Relaxed point defects in K4CaF6 (R-3c)

Each is one defect in a periodic cell, named by the atoms that it adds and removes. Nearby atoms may have rearranged, and its site needn't be the most stable one. Unless it was free, the lattice is the bulk crystal's, which may come from another functional.

One F vacancy (Ca6F35K24, charge +1), relaxed in r2SCAN:
65
Lattice="5.1603 8.9379 0 10.3206 0 0 0 0 -12.7761" pbc="T T T"
F 9.204 4.535 -11.978
F 12.138 5.675 -11.898
F 9.639 7.608 -11.916
K 7.048 6.246 -11.766
K 5.103 2.974 -11.716
K 11.747 2.974 -11.72
K 12.171 8.657 -11.729
F 1.807 0.253 -11.51
F 9.204 1.432 -11.455
F 4.495 7.253 -11.495
Ca 10.322 5.912 -10.616
F 6.233 1.486 -9.842
F 3.375 2.808 -9.756
K 8.307 3.301 -9.814
F 5.912 4.639 -9.821
K 5.187 8.915 -9.66
K 3.724 0.015 -9.622
K 3.353 5.718 -9.613
F 10.826 4.115 -9.282
F 8.501 6.23 -9.337
F 11.45 7.305 -9.303
Ca 5.231 2.961 -8.514
F 14.322 7.665 -7.754
F 6.858 8.922 -7.725
K 6.652 5.9 -7.462
K 6.88 0.15 -7.446
K 2.046 2.786 -7.385
K 10.279 5.897 -7.434
F 7.151 3.056 -7.288
F 4.451 1.345 -7.182
F 4.231 4.482 -7.197
Ca 5.184 8.811 -6.309
F 11.431 4.512 -5.55
F 10.977 7.626 -5.559
F 8.493 5.695 -5.535
K 5.308 2.989 -5.314
K 13.599 6.145 -5.285
K 8.481 8.717 -5.287
F 8.501 0.344 -5.202
F 0.982 1.504 -5.185
K 8.905 3.02 -5.151
F 5.847 7.206 -5.051
Ca 10.311 5.961 -4.239
F 4.05 1.567 -3.479
F 6.993 2.712 -3.369
F 4.49 4.648 -3.442
K 10.27 0.047 -3.2
K 1.876 3.249 -3.171
K 11.73 8.932 -3.176
K 7.034 5.714 -3.127
F 12.143 6.198 -2.979
F 9.628 4.296 -2.917
F 9.231 7.421 -2.949
Ca 5.15 2.972 -2.12
F 10.982 1.698 -1.333
F 6.258 7.534 -1.341
F 13.662 8.698 -1.323
K 3.303 0.245 -1.064
K 3.737 5.951 -1.062
K 8.439 2.739 -1.044
K 10.377 5.979 -1.049
F 5.825 1.284 -0.818
F 3.335 3.213 -0.839
F 6.238 4.425 -0.807
Ca 10.306 0.015 -0.032

One F vacancy (Ca6F35K24, charge -1), loosely relaxed in r2SCAN:
65
Lattice="5.1603 8.9379 0 10.3206 0 0 0 0 -12.7761" pbc="T T T"
F 9.211 4.536 -11.976
F 12.118 5.757 -11.985
F 9.627 7.669 -11.975
K 5.149 3.001 -11.716
K 11.73 2.968 -11.658
K 7.028 6.208 -11.711
K 12.191 8.705 -11.683
F 1.825 0.219 -11.523
F 9.2 1.427 -11.546
F 4.474 7.212 -11.542
Ca 10.316 5.991 -10.671
F 6.176 1.529 -9.847
F 3.375 2.766 -9.841
F 5.838 4.675 -9.835
K 3.702 0.015 -9.564
K 8.452 3.202 -9.613
K 13.615 5.728 -9.579
K 5.217 8.811 -9.603
F 11.169 4.404 -9.413
F 8.514 6.215 -9.381
F 11.398 7.417 -9.356
Ca 5.158 2.996 -8.513
F 14.424 7.421 -7.66
F 7.004 8.58 -7.652
K 6.974 0.195 -7.464
K 10.294 5.882 -7.458
K 1.91 2.794 -7.445
K 6.59 5.95 -7.441
F 4.442 1.319 -7.21
F 6.883 3.29 -7.161
F 4.067 4.446 -7.207
Ca 10.321 0.037 -6.428
F 10.994 7.631 -5.551
F 11.498 4.557 -5.508
F 8.516 5.745 -5.525
K 5.112 2.981 -5.31
K 8.826 2.993 -5.295
K 13.635 6.233 -5.316
K 8.451 8.667 -5.335
F 5.853 7.256 -5.071
F 8.536 0.173 -5.048
F 1.167 1.39 -5.045
Ca 10.328 5.962 -4.247
F 4.056 1.528 -3.403
F 6.939 2.741 -3.407
F 4.454 4.661 -3.405
K 6.597 0.001 -3.199
K 12.175 3.217 -3.202
K 7.024 5.714 -3.2
K 5.172 8.922 -3.2
F 9.623 4.289 -2.934
F 12.123 6.219 -2.935
F 9.218 7.409 -2.943
Ca 5.148 2.981 -2.111
F 11.016 1.676 -1.311
F 6.286 7.486 -1.314
F 13.678 8.686 -1.313
K 3.292 0.258 -1.067
K 8.46 2.73 -1.066
K 3.719 5.959 -1.07
K 10.322 5.977 -1.067
F 5.858 1.304 -0.821
F 3.342 3.219 -0.822
F 6.27 4.429 -0.831
Ca 5.165 8.926 -0.015

One Ca vacancy (Ca5F36K24, charge -2), relaxed in r2SCAN:
65
Lattice="5.1603 8.9379 0 10.3206 0 0 0 0 -12.7761" pbc="T T T"
F 9.153 4.584 -11.969
F 12.092 5.635 -11.971
F 9.71 7.653 -11.971
K 11.607 2.782 -11.804
K 6.929 6.435 -11.806
K 12.43 8.657 -11.805
K 5.163 2.981 -11.681
F 2.033 0.285 -11.326
F 9.055 1.617 -11.324
F 4.392 7.035 -11.328
Ca 10.321 5.959 -10.69
K 5.162 8.937 -9.838
F 6.22 1.517 -9.743
F 3.364 2.795 -9.745
F 5.897 4.628 -9.742
K 8.411 3.318 -9.563
K 13.563 5.626 -9.566
K 8.99 8.934 -9.566
F 10.981 4.279 -9.329
F 8.539 6.229 -9.326
F 11.447 7.371 -9.331
Ca 5.16 2.98 -8.462
F 9.6 1.665 -7.696
F 14.399 7.482 -7.696
F 6.961 8.728 -7.697
K 7.082 0.24 -7.499
K 1.825 2.684 -7.501
K 6.573 6.012 -7.499
K 10.325 5.96 -7.483
F 4.475 1.292 -7.156
F 6.962 3.229 -7.154
F 4.039 4.414 -7.155
Ca 0 0 -6.389
F 11.44 4.522 -5.623
F 8.52 5.71 -5.626
F 11.008 7.643 -5.623
K 8.907 2.926 -5.279
K 5.158 2.978 -5.296
K 13.656 6.253 -5.278
K 8.4 8.698 -5.279
F 8.52 0.21 -5.083
F 1.082 1.456 -5.083
F 5.881 7.273 -5.083
Ca 10.321 5.958 -4.317
F 6.943 2.709 -3.453
F 4.501 4.658 -3.451
F 4.034 1.567 -3.449
K 6.491 0.004 -3.215
K 1.92 3.312 -3.216
K 7.07 5.619 -3.218
F 9.583 4.31 -3.036
F 12.117 6.141 -3.034
F 9.262 7.421 -3.035
K 10.32 0.003 -2.942
Ca 5.161 2.979 -2.09
F 11.089 1.905 -1.454
F 6.427 7.321 -1.458
F 13.448 8.651 -1.455
K 10.319 5.956 -1.097
K 3.054 0.279 -0.977
K 8.552 2.504 -0.976
K 3.875 6.155 -0.978
F 5.768 1.284 -0.808
F 3.39 3.304 -0.807
F 6.328 4.353 -0.81

One Ca vacancy (Ca5F36K24, charge -1, atomic moments summing to 0.9 μB), relaxed in r2SCAN:
65
Lattice="5.1603 8.9379 0 10.3206 0 0 0 0 -12.7761" pbc="T T T"
F 9.182 4.546 -11.969
F 12.113 5.679 -11.97
F 9.67 7.653 -11.969
K 11.653 2.836 -11.764
K 6.954 6.368 -11.765
K 12.358 8.669 -11.77
K 5.161 2.977 -11.686
F 1.995 0.252 -11.368
F 9.098 1.6 -11.368
F 4.383 7.083 -11.37
Ca 10.321 5.96 -10.687
K 0 0 -9.775
F 6.244 1.522 -9.766
F 3.357 2.77 -9.768
F 5.879 4.645 -9.767
K 8.415 3.313 -9.543
K 13.565 5.632 -9.545
K 8.98 8.934 -9.547
F 10.99 4.278 -9.347
F 8.533 6.222 -9.345
F 11.444 7.379 -9.347
Ca 5.16 2.979 -8.478
F 9.601 1.66 -7.708
F 14.403 7.486 -7.708
F 6.955 8.729 -7.71
K 7.068 0.24 -7.484
K 1.832 2.696 -7.487
K 6.58 6.001 -7.486
K 10.324 5.959 -7.478
F 4.477 1.291 -7.175
F 6.962 3.231 -7.173
F 4.039 4.413 -7.174
Ca 0 0 -6.388
F 11.441 4.524 -5.607
F 8.52 5.708 -5.609
F 11.005 7.645 -5.606
K 8.902 2.937 -5.293
K 5.158 2.977 -5.301
K 13.649 6.242 -5.293
K 8.413 8.697 -5.295
F 8.525 0.209 -5.07
F 1.079 1.453 -5.072
F 5.88 7.277 -5.071
Ca 10.321 5.959 -4.302
F 4.036 1.559 -3.432
F 6.949 2.715 -3.434
F 4.492 4.66 -3.433
K 6.5 0.004 -3.234
K 1.917 3.307 -3.236
K 7.068 5.623 -3.238
K -0.001 0 -3.006
F 9.602 4.293 -3.012
F 12.123 6.167 -3.011
F 9.238 7.415 -3.012
Ca 5.16 2.979 -2.093
F 11.098 1.856 -1.41
F 6.386 7.337 -1.413
F 13.485 8.684 -1.413
K 10.319 5.959 -1.092
K 3.126 0.268 -1.01
K 8.527 2.568 -1.014
K 3.829 6.103 -1.015
F 5.811 1.285 -0.809
F 3.368 3.261 -0.808
F 6.3 4.392 -0.809

One interstitial F atom (Ca6F37K24, charge +1), loosely relaxed in r2SCAN:
67
Lattice="5.1603 8.9379 0 10.3206 0 0 0 0 -12.7761" pbc="T T T"
Ca 15.444 8.92 -12.77
F 9.204 4.53 -11.955
F 9.625 7.666 -11.948
K 11.724 2.915 -11.788
F 12.105 5.613 -11.845
K 4.972 2.903 -11.7
K 6.958 6.208 -11.735
K 12.172 8.685 -11.715
F 1.79 0.217 -11.479
F 9.193 1.444 -11.447
F 4.44 7.277 -11.426
Ca 10.255 6.012 -10.679
K 8.1 3.287 -9.894
F 5.782 4.611 -9.859
F 6.141 1.457 -9.821
F 3.266 2.715 -9.704
K 0.033 0.048 -9.579
K 3.335 5.746 -9.555
K 8.851 8.932 -9.558
F 11.099 4.196 -9.373
F 8.496 6.1 -9.335
F 11.402 7.273 -9.275
F 10.291 2.939 -8.49
Ca 5.139 2.953 -8.494
F 14.365 7.568 -7.713
F 6.949 8.739 -7.653
F 9.478 1.682 -7.61
K 6.948 0.161 -7.433
K 6.595 5.91 -7.432
K 10.254 5.862 -7.411
F 7.012 3.186 -7.283
F 4.138 4.449 -7.169
F 4.494 1.294 -7.131
K 2.176 2.624 -7.103
Ca 5.19 8.826 -6.308
F 11.006 7.567 -5.565
F 11.407 4.456 -5.539
F 8.497 5.679 -5.513
K 5.306 3.004 -5.292
K 13.588 6.16 -5.28
K 8.494 8.632 -5.254
K 8.88 2.973 -5.202
F 8.498 0.28 -5.148
F 1.086 1.371 -5.041
F 5.824 7.17 -5.041
Ca 10.322 5.924 -4.222
F 4.079 1.534 -3.475
F 6.989 2.72 -3.355
F 4.48 4.643 -3.41
K 1.852 3.191 -3.165
K 11.724 8.923 -3.173
K 15.394 8.886 -3.167
K 7.03 5.68 -3.124
F 9.633 4.264 -2.903
F 12.139 6.189 -2.946
F 9.231 7.382 -2.928
Ca 5.143 2.954 -2.107
F 10.967 1.643 -1.314
F 6.222 7.466 -1.288
F 13.629 8.653 -1.273
K 3.26 0.228 -1.093
K 8.432 2.714 -1.051
K 10.377 5.958 -1.051
K 3.726 5.924 -1.043
F 3.293 3.186 -0.861
F 5.805 1.267 -0.802
F 6.207 4.373 -0.738

One interstitial F atom (Ca6F37K24, charge -1), loosely relaxed in r2SCAN:
67
Lattice="5.1603 8.9379 0 10.3206 0 0 0 0 -12.7761" pbc="T T T"
F 9.074 4.654 -11.809
F 12.143 6.024 -11.763
F 9.599 7.772 -11.811
K 5.39 2.887 -11.686
K 11.822 2.961 -11.726
K 6.978 6.218 -11.676
K 12.21 8.699 -11.678
F 9.229 1.447 -11.522
F 1.758 0.221 -11.446
F 4.504 7.242 -11.334
Ca 10.301 6.022 -10.601
F 3.426 2.729 -9.839
F 5.886 4.646 -9.791
F 6.369 1.545 -9.713
K 10.294 0.083 -9.574
K 8.481 3.273 -9.561
K 13.61 5.721 -9.552
K 3.701 0.018 -9.543
F 11.03 4.293 -9.338
F 8.504 6.239 -9.268
F 11.385 7.452 -9.244
Ca 5.174 2.993 -8.493
F 9.633 1.723 -7.659
F 14.344 7.53 -7.708
F 6.934 8.756 -7.688
K 6.572 5.987 -7.471
K 7.005 0.274 -7.409
K 1.867 2.734 -7.44
K 10.329 5.944 -7.442
F 4.429 1.345 -7.189
F 6.946 3.261 -7.163
F 4.025 4.436 -7.218
Ca 15.456 8.936 -6.383
F 11.414 4.515 -5.558
F 8.497 5.791 -5.645
F 10.971 7.677 -5.617
K 5.108 3.029 -5.296
K 8.876 2.986 -5.317
K 13.574 6.197 -5.32
K 8.434 8.708 -5.325
F 5.802 7.18 -5.159
F 8.5 0.209 -5.091
F 1.069 1.377 -5.044
Ca 10.28 6.004 -4.285
F 6.959 2.695 -3.513
F 4.083 1.547 -3.434
F 4.445 4.631 -3.353
K 6.601 0.036 -3.208
K 1.822 3.146 -3.16
K 7.005 5.672 -3.182
K 5.084 8.68 -3.192
F 9.371 4.401 -3.13
F 12.094 6.376 -3.088
F 9.116 7.473 -3.058
Ca 5.262 2.922 -2.096
F 11.064 1.37 -1.439
F 13.653 8.464 -1.268
F 6.332 7.398 -1.25
K 3.253 0.291 -1.055
K 3.331 5.699 -1.063
K 8.883 2.969 -1.036
F 11.338 4.176 -1.049
K 10.209 6.283 -1.044
F 5.88 1.164 -0.855
F 6.444 4.312 -0.822
F 3.571 3.001 -0.68
Ca 5.131 8.816 -0.002

One interstitial K atom (Ca6F36K25, charge +1), relaxed in r2SCAN:
67
Lattice="5.1603 8.9379 0 10.3206 0 0 0 0 -12.7761" pbc="T T T"
Ca 15.37 8.838 -12.771
F 9.086 4.409 -11.963
F 9.529 7.535 -11.999
F 12.042 5.607 -11.948
K 11.533 2.821 -11.699
K 6.93 2.869 -11.74
K 4.056 4.434 -11.704
K 7.014 6.308 -11.714
K 12.061 8.527 -11.739
F 9.087 1.382 -11.506
F 4.326 7.131 -11.47
F 1.656 0.133 -11.44
Ca 10.213 5.881 -10.674
F 3.273 2.759 -9.885
F 5.896 4.525 -9.908
F 6.311 1.443 -9.745
K 8.79 8.927 -9.616
K 15.306 8.877 -9.561
F 8.427 6.112 -9.364
F 11.278 7.385 -9.395
F 10.964 4.29 -9.294
K 8.499 3.31 -9.223
K 13.333 5.75 -9.239
Ca 5.085 2.9 -8.589
F 6.848 8.609 -7.725
F 9.598 1.651 -7.647
F 14.221 7.507 -7.619
K 10.187 6.042 -7.456
K 6.932 0.258 -7.396
K 1.825 2.671 -7.442
K 6.478 5.907 -7.435
F 4.343 1.265 -7.255
F 4.03 4.385 -7.251
F 6.849 3.162 -7.198
Ca 15.424 8.904 -6.358
F 11.362 4.538 -5.65
F 8.418 5.678 -5.587
F 10.918 7.658 -5.561
K 5.047 2.91 -5.336
K 8.806 2.964 -5.345
K 13.543 6.175 -5.329
K 8.384 8.647 -5.338
F 1.109 1.402 -5.102
F 5.769 7.186 -5.087
F 8.487 0.27 -5.023
Ca 10.231 5.939 -4.308
F 4.366 4.591 -3.467
F 4.016 1.455 -3.403
F 6.847 2.787 -3.426
K 12.148 3.193 -3.272
K 6.95 5.642 -3.23
K 5.217 8.889 -3.223
K 11.637 8.929 -3.241
F 9.62 4.203 -3.041
F 12.021 6.215 -3.022
F 9.104 7.318 -2.951
Ca 5.042 2.938 -2.082
K 8.539 2.508 -1.461
K 3.675 6.076 -1.42
F 13.626 8.694 -1.384
F 10.979 1.566 -1.29
F 6.168 7.423 -1.305
K 10.25 5.845 -1.104
K 3.234 0.236 -1.042
F 3.156 3.186 -0.927
F 5.88 1.328 -0.793
F 5.99 4.47 -0.738

One interstitial Ca atom (Ca7F36K24, charge +2), relaxed in r2SCAN:
67
Lattice="5.1603 8.9379 0 10.3206 0 0 0 0 -12.7761" pbc="T T T"
Ca 10.199 0.023 -12.759
F 9.6 4.386 -12.313
F 12.038 5.6 -12.273
F 9.634 7.715 -11.877
K 6.958 6.218 -11.695
K 4.958 2.968 -11.648
F 1.726 0.085 -11.488
F 4.29 7.274 -11.508
K 12.259 8.81 -11.353
F 9.208 1.437 -11.343
K 11.624 2.64 -11.182
Ca 10.318 5.918 -10.781
F 6.249 1.599 -9.759
F 5.744 4.657 -9.796
F 3.33 2.614 -9.679
K 8.43 3.239 -9.475
K 13.573 5.65 -9.483
F 8.512 6.041 -9.487
K 5.18 8.742 -9.547
K 8.91 8.853 -9.514
F 11.022 4.337 -9.353
F 11.409 7.321 -9.396
Ca 5.146 2.968 -8.427
F 9.691 1.625 -7.768
F 14.337 7.433 -7.665
F 7.006 8.564 -7.688
K 7.036 0.206 -7.46
K 1.844 2.731 -7.44
K 6.6 5.921 -7.43
K 10.231 5.996 -7.45
F 7.012 3.252 -7.213
F 4.569 1.259 -7.087
F 4.012 4.39 -7.13
Ca 5.187 8.889 -6.424
F 11.351 4.53 -5.601
K 8.946 2.989 -5.396
F 8.497 5.695 -5.433
K 13.612 6.228 -5.363
F 11.103 7.493 -5.44
K 5.292 3.069 -5.308
K 8.474 8.594 -5.323
F 8.538 0.336 -5.164
F 1.171 1.387 -5.184
F 5.789 7.29 -4.993
Ca 10.29 5.854 -4.133
K 2.171 3.179 -3.75
K 6.55 0.277 -3.581
F 4.147 1.503 -3.475
F 4.432 4.661 -3.432
F 6.944 2.87 -3.332
K 10.277 0.223 -3.206
K 6.977 5.786 -3.143
F 9.872 3.989 -2.866
F 9.312 7.37 -2.845
F 11.995 5.693 -2.599
Ca 5.069 2.996 -2.097
F 6.145 7.6 -1.345
F 13.562 8.771 -1.348
F 10.92 1.877 -1.099
Ca 11.247 4.142 -1.08
K 3.916 6.016 -1.106
K 11.182 7.626 -1.091
K 3.159 0.209 -1.044
K 8.199 2.66 -0.983
F 3.08 3.297 -0.956
F 5.719 1.302 -0.777
F 6.103 4.421 -0.728

F in place of one K atom (Ca6F37K23, charge -2), relaxed in r2SCAN:
66
Lattice="5.1603 8.9379 0 10.3206 0 0 0 0 -12.7761" pbc="T T T"
F 10.085 7.661 -12.395
F 1.991 0.751 -12.028
F 9.254 4.643 -11.975
F 12.196 5.896 -11.88
K 11.77 3.274 -11.726
K 12.474 8.652 -11.596
F 9.406 1.522 -11.475
K 6.955 5.954 -11.43
F 4.749 7.466 -11.407
K 4.422 0.989 -11.265
Ca 10.139 6.21 -10.567
F 8.498 7.85 -10.186
F 6.437 1.564 -9.771
K 1.136 0.249 -9.667
F 5.587 4.629 -9.722
F 3.139 2.491 -9.626
K 8.611 3.067 -9.555
F 11.152 4.469 -9.472
K 13.562 5.804 -9.549
F 11.511 7.513 -9.365
F 8.527 5.511 -9.063
Ca 5.079 2.835 -8.558
F 9.853 1.585 -7.797
K 9.435 7.531 -7.754
F 14.388 7.428 -7.608
K 7.138 0.266 -7.508
K 12.061 3.024 -7.487
K 6.505 5.755 -7.427
F 7.048 8.399 -7.355
F 6.927 3.053 -7.198
F 4.513 1.203 -7.088
F 4.091 4.298 -7.123
Ca 5.157 8.891 -6.386
F 8.459 5.814 -5.59
F 10.958 7.798 -5.561
F 11.497 4.503 -5.511
K 8.917 3.061 -5.404
K 5.218 2.885 -5.256
K 13.636 6.143 -5.35
F 8.461 0.38 -5.164
F 1.058 1.463 -5.066
K 8.361 8.78 -5.095
F 5.728 7.285 -4.921
Ca 10.339 6.001 -4.436
F 4.494 4.634 -3.428
F 4.07 1.577 -3.319
F 6.938 2.748 -3.317
K 10.102 0.125 -3.226
K 12.186 3.29 -3.217
K 7.032 5.714 -3.196
K 6.549 0.027 -3.12
F 9.595 4.337 -3.092
F 12.168 6.275 -3.088
F 9.277 7.338 -3.012
Ca 5.129 3.061 -1.937
F 10.766 1.879 -1.48
F 6.24 7.642 -1.488
K 3.381 0.074 -1.277
F 13.656 8.711 -1.246
K 10.554 5.757 -1.14
K 3.841 6.038 -0.974
K 8.343 2.837 -0.937
F 3.225 3.436 -0.888
F 6.272 4.602 -0.853
F 5.854 1.366 -0.735
Ca 10.401 0.147 -0.088

F in place of one K atom (Ca6F37K23, charge -1, atomic moments summing to 0.9 μB), loosely relaxed in r2SCAN:
66
Lattice="5.1603 8.9379 0 10.3206 0 0 0 0 -12.7761" pbc="T T T"
F 9.902 7.732 -12.216
F 9.214 4.631 -11.948
F 12.125 5.823 -11.937
F 1.947 0.46 -11.739
K 11.729 3.144 -11.708
K 6.86 5.942 -11.71
K 12.399 8.682 -11.646
F 4.58 7.33 -11.472
K 4.371 1.246 -11.363
F 9.394 1.448 -11.408
Ca 10.283 6.137 -10.634
F 8.295 7.475 -10.072
F 6.411 1.586 -9.797
F 3.285 2.896 -9.74
F 5.83 4.761 -9.667
K 8.567 3.151 -9.582
K 13.609 5.716 -9.583
K 5.736 8.852 -9.596
F 11 4.389 -9.438
F 11.52 7.482 -9.374
F 8.568 5.756 -9.07
Ca 5.171 2.965 -8.561
F 9.793 1.627 -7.774
F 14.512 7.518 -7.741
K 9.537 7.695 -7.677
K 7.206 0.325 -7.53
K 1.812 2.964 -7.509
F 7.092 8.535 -7.41
K 6.48 5.865 -7.316
F 4.553 1.303 -7.15
F 6.993 3.156 -7.199
F 4.129 4.393 -7.138
Ca 0.036 0.008 -6.367
F 8.512 5.887 -5.633
F 11.513 4.508 -5.528
F 11.022 7.81 -5.542
K 8.958 3.064 -5.386
K 13.614 6.195 -5.362
K 5.214 2.928 -5.27
F 8.506 0.337 -5.149
K 8.369 8.792 -5.082
F 1.083 1.477 -5.031
F 5.761 7.277 -4.977
Ca 10.36 6.009 -4.425
F 6.969 2.723 -3.36
F 4.453 4.617 -3.391
F 4.069 1.569 -3.348
K 6.591 0.025 -3.157
K 10.167 0.077 -3.201
K 12.208 3.301 -3.188
K 7.041 5.692 -3.236
F 9.621 4.344 -3.065
F 12.152 6.25 -3.033
F 9.253 7.375 -3.009
Ca 5.168 2.995 -1.974
F 10.917 1.774 -1.379
F 6.241 7.548 -1.409
K 3.271 0.153 -1.263
F 13.678 8.715 -1.253
K 10.4 5.901 -1.135
K 8.422 2.788 -1.009
K 3.765 5.956 -1.033
F 6.354 4.512 -0.947
F 5.878 1.288 -0.767
F 3.329 3.218 -0.771
Ca 0.063 0.061 -0.038

F in place of one Ca atom (Ca5F37K24, charge +1, atomic moments summing to 1.8 μB), loosely relaxed in r2SCAN:
66
Lattice="5.1603 8.9379 0 10.3206 0 0 0 0 -12.7761" pbc="T T T"
F 9.182 4.613 -11.96
F 12.18 5.712 -11.93
F 9.716 7.713 -11.934
K 5.101 2.928 -11.675
K 12.313 8.765 -11.658
K 11.702 2.874 -11.605
K 6.932 6.312 -11.648
F 1.969 0.162 -11.405
F 9.101 1.76 -11.377
F 4.28 7.126 -11.419
Ca 10.345 5.994 -10.636
K 10.271 0.051 -9.767
F 6.273 1.54 -9.775
F 3.342 2.716 -9.765
F 5.848 4.641 -9.798
K 13.568 5.628 -9.478
K 8.991 8.928 -9.492
K 8.403 3.372 -9.438
F 11.012 4.284 -9.357
F 8.555 6.213 -9.333
F 11.464 7.406 -9.333
Ca 5.161 2.972 -8.48
F 14.399 7.503 -7.772
F 6.95 8.735 -7.785
F 9.605 1.668 -7.709
K 7.064 0.254 -7.461
K 1.847 2.694 -7.454
K 6.619 5.962 -7.5
K 10.375 5.947 -7.446
F 4.482 1.283 -7.18
F 6.953 3.214 -7.155
F 4.029 4.408 -7.193
Ca 5.18 8.916 -6.445
F 8.581 5.678 -5.587
F 11.045 7.64 -5.571
F 11.465 4.498 -5.549
K 8.471 8.651 -5.359
K 8.922 2.92 -5.277
K 5.131 2.986 -5.303
K 13.631 6.214 -5.333
F 5.908 7.165 -5.223
F 1.115 1.367 -5.056
F 8.595 0.159 -5.042
Ca 10.363 5.958 -4.26
F 4.037 1.5 -3.436
F 6.926 2.776 -3.398
F 4.426 4.646 -3.403
K 7.086 5.535 -3.361
K 6.547 0.047 -3.282
K 1.893 3.248 -3.27
K 5.343 8.645 -3.228
F 12.162 6.275 -2.955
F 9.208 7.396 -2.996
F 9.674 4.285 -2.93
Ca 5.088 2.944 -2.115
F 6.422 7.141 -1.37
F 13.572 8.602 -1.303
F 11.159 1.729 -1.187
F 9.785 0.703 -1.083
K 10.373 6.03 -1.072
K 3.218 0.179 -1.028
K 8.37 2.891 -1.006
K 3.795 5.975 -1.039
F 5.914 1.332 -0.817
F 3.267 3.097 -0.82
F 6.145 4.467 -0.797

F in place of one Ca atom (Ca5F37K24, charge -1, atomic moments summing to 1.9 μB), loosely relaxed in r2SCAN:
66
Lattice="5.1603 8.9379 0 10.3206 0 0 0 0 -12.7761" pbc="T T T"
F 10.312 0.008 -12.764
F 9.164 4.515 -11.951
F 12.104 5.656 -11.953
F 9.669 7.649 -11.961
K 11.673 2.854 -11.78
K 12.353 8.612 -11.769
K 5.157 2.992 -11.698
K 6.956 6.376 -11.698
F 9.161 1.488 -11.5
F 2.061 0.319 -11.345
F 4.379 6.983 -11.324
Ca 10.313 5.948 -10.681
F 6.286 1.529 -9.795
F 3.363 2.767 -9.774
F 5.89 4.637 -9.775
K 5.198 8.876 -9.794
K 8.434 3.264 -9.591
K 13.535 5.597 -9.523
K 9.022 8.932 -9.537
F 10.978 4.261 -9.347
F 8.527 6.214 -9.345
F 11.441 7.374 -9.349
Ca 5.171 2.974 -8.49
F 9.609 1.646 -7.731
F 14.407 7.481 -7.712
F 6.959 8.725 -7.713
K 7.073 0.239 -7.48
K 1.836 2.688 -7.486
K 6.573 5.992 -7.481
K 10.314 5.957 -7.472
F 4.478 1.296 -7.18
F 6.976 3.215 -7.189
F 4.054 4.409 -7.172
Ca 0 -0.001 -6.387
F 11.427 4.526 -5.601
F 8.506 5.722 -5.585
F 11.004 7.639 -5.595
K 8.908 2.945 -5.295
K 5.166 2.978 -5.303
K 13.645 6.247 -5.29
K 8.408 8.695 -5.295
F 8.522 0.212 -5.061
F 1.075 1.455 -5.063
F 5.873 7.291 -5.044
Ca 10.311 5.963 -4.286
F 4.039 1.562 -3.427
F 6.953 2.725 -3.432
F 4.502 4.673 -3.431
K 1.945 3.337 -3.251
K 6.459 0.005 -3.238
K 7.046 5.674 -3.183
K 10.283 0.061 -2.979
F 9.592 4.299 -3.001
F 12.118 6.17 -3.001
F 9.197 7.408 -2.981
Ca 5.167 2.989 -2.096
F 11.102 1.953 -1.451
F 13.421 8.618 -1.43
F 6.317 7.449 -1.277
K 8.526 2.564 -1.082
K 10.323 5.945 -1.078
K 3.123 0.324 -1.009
K 3.814 6.085 -0.997
F 5.812 1.288 -0.817
F 3.377 3.282 -0.825
F 6.317 4.42 -0.826

F in place of one Ca atom (Ca5F37K24, charge -3), loosely relaxed in r2SCAN:
66
Lattice="5.1603 8.9379 0 10.3206 0 0 0 0 -12.7761" pbc="T T T"
F 10.208 0.093 -12.775
F 9.232 4.547 -12.074
F 12.104 5.696 -12.067
F 9.662 7.61 -12.081
K 11.497 2.773 -11.929
K 7.003 6.521 -11.906
K 12.517 8.543 -11.947
K 5.198 2.97 -11.544
F 2.28 0.559 -11.174
F 4.54 6.653 -11.168
F 8.596 1.708 -11.099
Ca 10.33 5.958 -10.785
K 10.299 0.011 -10.21
F 6.085 1.462 -9.586
F 3.38 2.909 -9.615
F 5.992 4.554 -9.597
K 8.402 3.426 -9.366
F 10.964 4.28 -9.395
K 13.505 5.574 -9.423
F 8.553 6.248 -9.401
F 11.465 7.35 -9.402
K 9.055 8.9 -9.419
Ca 5.152 2.981 -8.329
F 9.595 1.676 -7.668
F 14.401 7.474 -7.683
F 6.967 8.733 -7.681
K 10.325 5.967 -7.568
K 7.137 0.228 -7.548
K 1.79 2.645 -7.546
K 6.553 6.068 -7.543
F 4.432 1.304 -7.028
F 6.967 3.199 -7.029
F 4.054 4.443 -7.032
Ca 0 0 -6.387
F 11.406 4.492 -5.746
F 8.501 5.749 -5.745
F 11.041 7.639 -5.74
K 8.925 2.875 -5.229
K 5.16 2.986 -5.208
K 13.693 6.3 -5.229
K 8.345 8.708 -5.232
F 8.511 0.207 -5.1
F 1.089 1.463 -5.102
F 5.888 7.268 -5.095
Ca 10.314 5.957 -4.446
K 6.411 0.037 -3.384
F 4.034 1.584 -3.375
F 6.938 2.688 -3.384
K 1.995 3.355 -3.387
F 4.527 4.657 -3.369
K 7.08 5.554 -3.341
F 9.474 4.393 -3.174
F 12.098 5.997 -3.188
F 9.371 7.465 -3.168
K 10.305 0.011 -2.56
Ca 5.177 2.975 -1.991
F 13.162 8.277 -1.663
F 10.964 2.309 -1.641
F 6.804 7.267 -1.592
K 10.346 5.949 -1.231
K 3.03 0.379 -0.865
K 3.985 6.116 -0.86
K 8.511 2.389 -0.822
F 5.851 1.315 -0.708
F 3.412 3.218 -0.693
F 6.276 4.39 -0.706
